Relaxed surfaces of YCu6Au3Pt3 (Imm2)

Miller indices refer to the conventional cell with roughly a = 5.0 Å, b = 8.6 Å, c = 8.9 Å. A slab's termination, or an adsorbate's site, needn't be the most stable one. Unless it was free, the lattice is the bulk crystal's, which may come from another functional.

A (001) slab (9 Au, 18 Cu, 9 Pt and 3 Y atoms), relaxed in r2SCAN with the first 13 atoms held:
39
Lattice="5.0445 0 0 0 8.6755 0 0 0 27.2159" pbc="T T F"
Au 2.522 1.364 12.083
Pt 0 2.657 12.088
Pt 0 6.019 12.088
Au 2.522 7.311 12.083
Y 2.522 4.338 12.203
Au 0 0 13.514
Cu 0 4.338 14.127
Cu 1.271 2.186 14.307
Cu 3.773 2.186 14.307
Cu 1.271 6.489 14.307
Cu 3.773 6.489 14.307
Cu 2.522 0 14.519
Pt 2.522 4.338 15.133
Pt 2.522 1.505 7.732
Au 0 2.948 7.677
Au 0 5.728 7.677
Pt 2.522 7.171 7.732
Y 0 0 7.902
Au 2.522 4.338 8.709
Cu 2.522 0 9.812
Cu 1.268 2.195 9.871
Cu 3.777 2.195 9.871
Cu 1.268 6.481 9.871
Cu 3.777 6.481 9.871
Cu 0 4.338 10.064
Pt 0 0 10.718
Pt 2.522 1.696 16.527
Au 0 2.967 16.49
Au 0 5.709 16.49
Pt 2.522 6.979 16.527
Y 0 0 16.566
Au 2.522 4.338 18.087
Cu 2.522 0 18.586
Cu 1.244 2.147 18.76
Cu 3.801 2.147 18.76
Cu 0 4.338 18.769
Cu 1.244 6.528 18.76
Cu 3.801 6.528 18.76
Pt 0 0 19.26

A (001) slab (9 Au, 18 Cu, 9 Pt and 3 Y atoms), relaxed in r2SCAN with the first 13 atoms held:
39
Lattice="5.0445 0 0 0 8.6755 0 0 0 27.2878" pbc="T T F"
Au 2.522 4.338 12.083
Cu 2.522 0 12.696
Cu 1.251 2.151 12.876
Cu 3.794 2.151 12.876
Cu 1.251 6.524 12.876
Cu 3.794 6.524 12.876
Cu 0 4.338 13.087
Pt 0 0 13.702
Au 2.522 1.364 15.085
Pt 0 2.657 15.089
Pt 0 6.019 15.089
Au 2.522 7.311 15.085
Y 2.522 4.338 15.205
Au 0 0 7.856
Cu 1.265 2.195 8.434
Cu 3.78 2.195 8.434
Cu 0 4.338 8.44
Cu 1.265 6.481 8.434
Cu 3.78 6.481 8.434
Cu 2.522 0 8.664
Pt 2.522 4.338 9.214
Pt 2.522 1.683 10.652
Au 0 2.964 10.688
Au 0 5.711 10.688
Pt 2.522 6.993 10.652
Y 0 0 10.785
Au 0 0 16.491
Cu 0 4.338 17.136
Cu 1.283 2.222 17.308
Cu 3.762 2.222 17.308
Cu 1.283 6.454 17.308
Cu 3.762 6.454 17.308
Cu 2.522 0 17.416
Pt 2.522 4.338 18.375
Y 0 0 19.437
Pt 2.522 1.556 19.446
Pt 2.522 7.12 19.446
Au 0 2.95 19.487
Au 0 5.726 19.487

A (011) slab (6 Au, 12 Cu, 6 Pt and 2 Y atoms), relaxed in r2SCAN with the first 10 atoms held:
26
Lattice="5.0445 0 0 2.5222 6.2022 0 0 0 26.7193" pbc="T T F"
Pt 5.044 4.946 10.98
Cu 2.522 1.377 11.205
Pt 5.044 2.096 11.909
Au 2.522 4.039 11.901
Cu 1.251 0.001 12.869
Cu 3.794 0.001 12.869
Au 2.522 2.131 13.851
Au 5.044 4.107 13.877
Cu 2.522 4.825 14.579
Pt 5.044 1.23 14.778
Au 5.044 2.166 7.648
Au 2.522 3.792 7.739
Cu 5.044 4.711 8.345
Pt 2.522 1.027 8.613
Y 5.044 0.002 9.797
Cu 1.242 2.989 9.813
Cu 3.803 2.989 9.813
Cu 3.788 3.167 15.979
Cu 6.301 3.167 15.979
Y 2.522 0.112 16.12
Pt 2.522 5.041 17.204
Cu 5.044 1.543 17.413
Pt 2.522 2.298 18.048
Au 5.044 4.06 18.218
Cu 1.327 0.174 18.887
Cu 3.718 0.174 18.887

A (110) slab (9 Au, 18 Cu, 9 Pt and 3 Y atoms), relaxed in r2SCAN with the first 13 atoms held:
39
Lattice="6.6954 0 0 0.8255 6.6443 0 0 0 27.0472" pbc="T T F"
Cu 3.26 0.069 12.011
Au 4.63 2.338 12.011
Cu 7.051 3.418 12.011
Pt 2.767 4.446 12.011
Y 0.827 6.642 12.011
Pt 5.407 4.927 13.346
Au 1.849 1.79 13.506
Cu 4.345 0.745 14.191
Cu 6.093 2.572 14.209
Cu 1.151 4.361 14.191
Cu 3.143 5.881 14.174
Au 3.616 3.351 14.877
Pt 0.064 0.207 15.036
Cu 5.138 1.655 7.611
Cu 2.219 5.075 7.615
Au 6.519 3.917 7.702
Y 1.776 1.522 7.891
Pt 4.589 6.091 7.865
Au 3.795 3.472 8.796
Pt 7.208 6.491 8.851
Cu 4.239 0.93 9.843
Cu 6.274 2.325 9.843
Cu 1.309 4.231 9.829
Cu 2.975 6.029 9.885
Au 5.44 4.942 10.536
Pt 2.049 1.953 10.691
Au 2.7 0.634 16.312
Pt 0.844 2.752 16.305
Y 5.699 5.044 16.328
Cu 5.131 1.71 16.372
Cu 2.168 5.014 16.378
Pt 3.55 3.278 17.754
Cu 4.117 0.757 18.531
Cu 5.952 2.454 18.515
Cu 1.116 4.137 18.498
Cu 3.024 5.738 18.562
Au 1.723 1.653 18.861
Pt 5.329 4.85 18.983
Au 7.286 6.568 19.007

A (101) slab (9 Au, 18 Cu, 9 Pt and 3 Y atoms), relaxed in r2SCAN with the first 13 atoms held:
39
Lattice="6.6954 0 0 -1.0749 6.6086 0 0 0 27.2721" pbc="T T F"
Cu 1.36 1.668 12.047
Au -0.051 3.947 12.034
Cu 4.192 4.999 12.047
Au 1.716 6.026 12.034
Y 4.797 1.615 12.094
Cu 2.445 3.615 13.239
Pt -1.033 6.573 13.543
Pt 2.681 1.207 14.229
Cu 0.417 2.469 14.221
Pt 4.859 3.768 14.229
Cu 3.25 5.8 14.221
Au 0.83 4.989 14.934
Cu 5.121 1.339 15.238
Au 1.856 2.294 7.639
Au 3.654 4.409 7.639
Cu 3.225 0.034 7.673
Cu 6.104 3.42 7.673
Y -1.039 6.578 7.95
Cu 4.335 2.007 8.723
Pt 0.895 4.933 9.135
Cu 2.333 0.854 9.841
Pt 0.038 2.127 9.827
Cu 5.152 4.169 9.841
Pt 3.527 6.229 9.827
Au 2.742 3.362 10.576
Cu -0.732 6.317 10.882
Cu 3.362 -0.001 16.44
Au 0.911 1.013 16.372
Cu -0.534 3.29 16.44
Au 4.767 5.547 16.372
Y 2.874 3.25 16.454
Cu 0.726 5.077 17.8
Pt 4.793 1.618 17.956
Pt 0.695 2.634 18.578
Pt 3.133 5.499 18.578
Cu 2.476 0.771 18.654
Cu 5.257 4.041 18.654
Au -1.019 6.561 19.002
Cu 3.065 3.088 19.253

A (010) slab (9 Au, 18 Cu, 9 Pt and 3 Y atoms), relaxed in r2SCAN with the first 13 atoms held:
39
Lattice="5.0445 0 0 0 8.8659 0 0 0 26.9492" pbc="T T F"
Au 2.522 1.314 11.988
Cu 0 2.318 11.988
Y 2.522 4.436 11.988
Cu 0 6.36 11.988
Pt 2.522 7.366 11.988
Au 0 8.749 13.352
Pt 0 4.32 13.669
Cu 1.271 6.54 14.139
Cu 3.773 6.54 14.139
Cu 1.251 2.107 14.174
Cu 3.794 2.107 14.174
Pt 2.522 8.753 14.645
Au 2.522 4.316 14.961
Y 0 0.075 7.746
Cu 2.522 2.002 7.67
Au 0 5.825 7.683
Cu 2.522 6.752 7.667
Pt 0 2.897 7.814
Au 2.522 4.357 8.684
Pt 2.522 8.776 9.221
Cu 1.282 2.138 9.845
Cu 3.763 2.138 9.845
Cu 1.29 6.542 9.834
Cu 3.755 6.542 9.834
Pt 0 4.338 10.355
Au 0 8.747 10.631
Y 0 0.01 16.34
Cu 2.522 1.991 16.331
Pt 0 2.914 16.26
Au 0 5.773 16.255
Cu 2.522 6.707 16.331
Au 2.522 4.336 17.948
Pt 2.522 8.767 17.926
Cu 1.244 2.078 18.468
Cu 3.801 2.078 18.468
Cu 1.255 6.595 18.503
Cu 3.789 6.595 18.503
Pt 0 4.338 18.611
Au 0 8.764 19.232

A (100) slab (15 Au, 30 Cu, 15 Pt and 5 Y atoms), relaxed in r2SCAN:
65
Lattice="8.6755 0 0 0 8.8659 0 0 0 27.8905" pbc="T T F"
Cu 2.338 2.318 7.84
Cu 6.337 2.318 7.84
Cu 0 2.27 8.752
Au 1.38 4.545 8.785
Au 7.295 4.545 8.785
Cu 0 6.852 8.908
Pt 1.421 0.132 8.962
Pt 7.254 0.132 8.962
Au 4.338 7.563 9.003
Pt 4.338 1.443 9.088
Y 4.338 4.399 9.119
Cu 2.148 6.742 10.064
Cu 6.528 6.742 10.064
Cu 2.127 2.317 10.202
Cu 6.548 2.317 10.202
Au 2.963 0.099 11.361
Au 5.712 0.099 11.361
Pt 2.622 4.557 11.422
Pt 6.054 4.557 11.422
Pt 0 5.952 11.405
Cu 4.338 6.532 11.433
Y 0 0.014 11.464
Cu 4.338 2.537 11.487
Au 0 3.143 11.493
Cu 2.146 6.765 12.65
Cu 6.529 6.765 12.65
Cu 2.19 2.329 12.704
Cu 6.485 2.329 12.704
Pt 1.777 0.102 13.945
Pt 6.899 0.102 13.945
Pt 4.338 1.491 13.945
Cu 0 2.029 13.945
Y 4.338 4.437 13.945
Au 1.357 4.569 13.945
Au 7.318 4.569 13.945
Cu 0 6.969 13.945
Au 4.338 7.534 13.945
Cu 2.19 2.329 15.187
Cu 6.485 2.329 15.187
Cu 2.146 6.765 15.241
Cu 6.529 6.765 15.241
Y 0 0.014 16.427
Cu 4.338 2.537 16.404
Au 0 3.143 16.398
Au 2.963 0.099 16.53
Au 5.712 0.099 16.53
Pt 2.622 4.557 16.469
Pt 6.054 4.557 16.469
Pt 0 5.952 16.485
Cu 4.338 6.532 16.458
Cu 2.127 2.317 17.689
Cu 6.548 2.317 17.689
Cu 2.148 6.742 17.826
Cu 6.528 6.742 17.826
Pt 4.338 1.443 18.803
Y 4.338 4.399 18.772
Pt 1.421 0.132 18.929
Pt 7.254 0.132 18.929
Au 4.338 7.563 18.887
Cu 0 6.852 18.983
Cu 0 2.27 19.139
Au 1.38 4.545 19.106
Au 7.295 4.545 19.106
Cu 2.338 2.318 20.05
Cu 6.337 2.318 20.05

A (130) slab (15 Au, 30 Cu, 15 Pt and 5 Y atoms), relaxed in r2SCAN with the first 17 atoms held:
65
Lattice="8.8659 0 0 4.4329 8.7219 0 0 0 27.8341" pbc="T T F"
Cu 2.326 2.19 12.648
Cu 6.759 2.155 12.668
Cu 6.548 6.534 12.658
Cu 11.372 6.534 12.658
Pt 8.978 3.024 13.708
Au 8.983 5.855 13.841
Au 3.119 0 13.912
Pt 5.933 0 13.912
Y 8.863 0 13.912
Cu 2.326 4.361 13.892
Cu 6.759 4.361 13.932
Au 4.55 2.867 13.983
Pt 4.546 5.698 14.116
Cu 2.115 2.188 15.166
Cu 6.939 2.188 15.166
Cu 6.759 6.531 15.176
Cu 11.192 6.567 15.156
Cu 2.361 2.014 7.818
Au 8.877 2.736 8.694
Au 4.53 5.845 8.751
Pt 4.491 2.978 8.88
Cu 2.305 4.304 8.866
Cu 6.68 4.293 8.864
Y 4.375 0.006 9.002
Au 11.973 8.695 8.955
Pt 1.445 0.04 9.086
Pt 8.937 5.435 9.347
Cu 6.741 6.538 10.03
Cu 6.595 2.124 10.058
Cu 11.168 6.498 10.06
Cu 2.404 2.194 10.208
Pt 4.546 7.357 11.201
Au 8.953 1.546 11.292
Au 7.488 4.324 11.429
Y 4.416 4.384 11.372
Cu 11.187 8.696 11.437
Pt 10.383 4.382 11.456
Au 8.981 7.203 11.454
Cu 6.757 8.695 11.452
Pt 4.554 1.331 11.556
Pt 8.989 7.365 16.279
Cu 2.327 0.008 16.389
Cu 6.751 0.005 16.394
Au 4.547 1.508 16.358
Pt 5.928 4.346 16.379
Au 3.106 4.407 16.425
Y 8.86 4.324 16.455
Pt 8.972 1.341 16.576
Au 4.518 7.187 16.558
Cu 2.266 2.237 17.632
Cu 6.772 2.246 17.647
Cu 6.82 6.525 17.63
Cu 11.04 6.578 17.788
Pt 4.493 3.122 18.666
Pt 1.487 0.038 18.807
Y 8.861 8.685 18.844
Au 7.547 0.04 18.929
Pt 8.916 5.696 18.915
Cu 2.244 4.385 19.006
Cu 6.712 4.395 18.987
Au 4.444 5.946 19.1
Au 8.941 2.812 19.238
Cu 2.552 2.066 19.972
Cu 6.421 2.124 19.982
Cu 6.78 6.709 20.003

A (031) slab (12 Au, 24 Cu, 12 Pt and 4 Y atoms), relaxed in r2SCAN with the first 20 atoms held:
52
Lattice="5.0445 0 0 2.5222 13.9884 0 0 0 26.0903" pbc="T T F"
Au 2.522 2.594 11.065
Cu 5.044 3.549 11.377
Au 5.044 0.811 11.918
Y 2.522 5.562 12.033
Cu 3.794 12.455 11.982
Cu 6.295 12.455 11.982
Au 5.044 10.085 12.074
Cu 5.044 7.392 12.63
Pt 2.522 8.348 12.942
Pt 2.522 0.414 13.149
Cu 1.251 2.67 13.389
Cu 3.794 2.67 13.389
Pt 5.044 4.931 13.595
Au 2.522 11.023 13.814
Cu 5.044 11.978 14.126
Cu 1.271 6.895 14.731
Cu 3.773 6.895 14.731
Au 5.044 9.24 14.667
Y 0 0.003 14.782
Au 2.522 4.526 14.823
Cu 3.789 13.719 7.942
Cu 6.302 13.719 7.942
Pt 2.522 11.472 8.032
Pt 2.522 1.934 8.415
Au 5.044 8.08 8.435
Cu 2.521 9.008 8.587
Au 2.522 6.415 9.049
Au 5.045 1.798 9.084
Cu 1.285 4.092 9.221
Cu 3.76 4.092 9.221
Y 5.044 11.105 9.259
Cu 2.523 13.079 9.961
Pt 5.045 13.848 10.237
Pt 5.044 5.953 10.436
Cu 3.759 8.213 10.658
Cu 6.33 8.213 10.658
Pt 2.522 10.483 10.815
Cu 2.523 1.848 15.371
Pt 5.046 2.855 15.682
Pt 2.522 8.774 16.049
Cu 3.763 11.112 16.088
Cu 6.325 11.113 16.088
Pt 5.045 13.37 16.327
Au 5.043 5.519 16.689
Cu 2.521 6.294 16.87
Cu 1.223 1.324 17.396
Cu 3.829 1.319 17.395
Au 2.537 3.625 17.38
Y 5.044 8.509 17.478
Au 2.526 12.976 17.704
Cu 2.522 10.393 18.129
Pt 5.044 11.184 18.238

A (013) slab (12 Au, 24 Cu, 12 Pt and 4 Y atoms), relaxed in r2SCAN with the first 21 atoms held:
52
Lattice="5.0445 0 0 2.5222 13.7476 0 0 0 27.5383" pbc="T T F"
Pt 5.044 0.946 11.496
Y 2.522 5.536 11.52
Pt 5.044 3.908 11.953
Cu 2.522 10.389 12.313
Au 2.522 2.683 12.365
Cu 3.773 8.251 12.818
Cu 6.316 8.251 12.818
Au 2.522 0.1 13.245
Cu 5.044 6.157 13.341
Pt 2.522 12.626 13.666
Au 5.044 1.853 14.16
Cu 1.271 4.178 14.205
Cu 3.773 4.178 14.205
Pt 2.522 6.481 14.293
Y 5.044 11.072 14.317
Pt 2.522 9.443 14.75
Cu 2.522 2.177 15.111
Au 5.044 8.218 15.163
Cu 1.271 0.039 15.615
Cu 3.773 0.039 15.615
Au 5.044 5.636 16.042
Au 5.045 2.91 7.742
Pt 2.522 1.369 8.208
Au 2.523 4.332 8.54
Y 5.044 0.065 8.817
Pt 5.043 12.305 9.173
Cu 5.045 4.896 9.513
Au 2.525 10.949 9.578
Cu 1.243 2.703 10.042
Cu 3.802 2.703 10.042
Au 2.522 8.324 10.489
Cu 2.522 0.64 10.667
Pt 5.044 7.04 10.889
Au 5.044 9.942 11.009
Cu 3.791 12.342 11.42
Cu 6.299 12.341 11.419
Cu 2.522 11.674 16.155
Pt 2.522 4.445 16.454
Cu 3.821 9.777 17.028
Cu 6.268 9.777 17.027
Pt 5.044 12.026 17.029
Y 5.044 2.754 17.051
Au 2.522 7.484 17.082
Pt 2.522 1.149 17.524
Cu 5.045 7.683 17.746
Au 2.522 13.543 18.002
Cu 1.251 5.605 18.422
Cu 3.793 5.606 18.422
Cu 2.522 3.499 18.921
Cu 1.224 1.516 19.628
Cu 3.82 1.516 19.629
Pt 5.044 3.737 19.561
